Relaxed crystal structures

Ba2Ni2Br (P-6m2), relaxed in r2SCAN:
{"group": "P-6m2", "cell": {"a": 4.243, "c": 9.093}, "sites": [["Ba", "2g", 0, 0, 0.2274], ["Ni", "1c", "1/3", "2/3", 0], ["Ni", "1e", "2/3", "1/3", 0], ["Br", "1d", "1/3", "2/3", 0.5]]}

La2Os2Br (P-6m2), relaxed in r2SCAN:
{"group": "P-6m2", "cell": {"a": 4.291, "c": 8.678}, "sites": [["La", "2g", 0, 0, 0.2269], ["Os", "1c", "1/3", "2/3", 0], ["Os", "1e", "2/3", "1/3", 0], ["Br", "1d", "1/3", "2/3", 0.5]]}

Y2Fe2Br (P-6m2), relaxed in r2SCAN:
{"group": "P-6m2", "cell": {"a": 3.895, "c": 8.318}, "sites": [["Y", "2g", 0, 0, 0.2218], ["Fe", "1c", "1/3", "2/3", 0], ["Fe", "1e", "2/3", "1/3", 0], ["Br", "1d", "1/3", "2/3", 0.5]]}

Y2Co2I (P-6m2), relaxed in r2SCAN:
{"group": "P-6m2", "cell": {"a": 3.998, "c": 8.491}, "sites": [["Y", "2g", 0, 0, 0.2094], ["Co", "1c", "1/3", "2/3", 0], ["Co", "1e", "2/3", "1/3", 0], ["I", "1d", "1/3", "2/3", 0.5]]}

La2Os2Cl (P-6m2), relaxed in r2SCAN:
{"group": "P-6m2", "cell": {"a": 4.276, "c": 8.391}, "sites": [["La", "2g", 0, 0, 0.236], ["Os", "1c", "1/3", "2/3", 0], ["Os", "1e", "2/3", "1/3", 0], ["Cl", "1d", "1/3", "2/3", 0.5]]}

Sr2Ir2I (P-6m2), relaxed in PBEsol:
{"group": "P-6m2", "cell": {"a": 4.301, "c": 8.923}, "sites": [["Sr", "2g", 0, 0, 0.2233], ["Ir", "1c", "1/3", "2/3", 0], ["Ir", "1e", "2/3", "1/3", 0], ["I", "1d", "1/3", "2/3", 0.5]]}

Ce2Os2I (P-6m2), relaxed in r2SCAN:
{"group": "P-6m2", "cell": {"a": 4.316, "c": 8.84}, "sites": [["Ce", "2g", 0, 0, 0.2133], ["Os", "1c", "1/3", "2/3", 0], ["Os", "1e", "2/3", "1/3", 0], ["I", "1d", "1/3", "2/3", 0.5]]}

Y2Co2I (R-3m), relaxed in r2SCAN:
{"group": "R-3m", "cell": {"a": 4.002, "c": 25.592}, "sites": [["Y", "6c", 0, 0, 0.0691], ["Co", "6c", 0, 0, 0.3302], ["I", "3b", 0, 0, 0.5]]}

Y2Co2I (Cmmm), relaxed in r2SCAN:
{"group": "Cmmm", "cell": {"a": 4.039, "b": 14.503, "c": 3.974}, "sites": [["Y", "4j", 0, 0.35, 0.5], ["Co", "4i", 0, 0.2184, 0], ["I", "2a", 0, 0, 0]]}
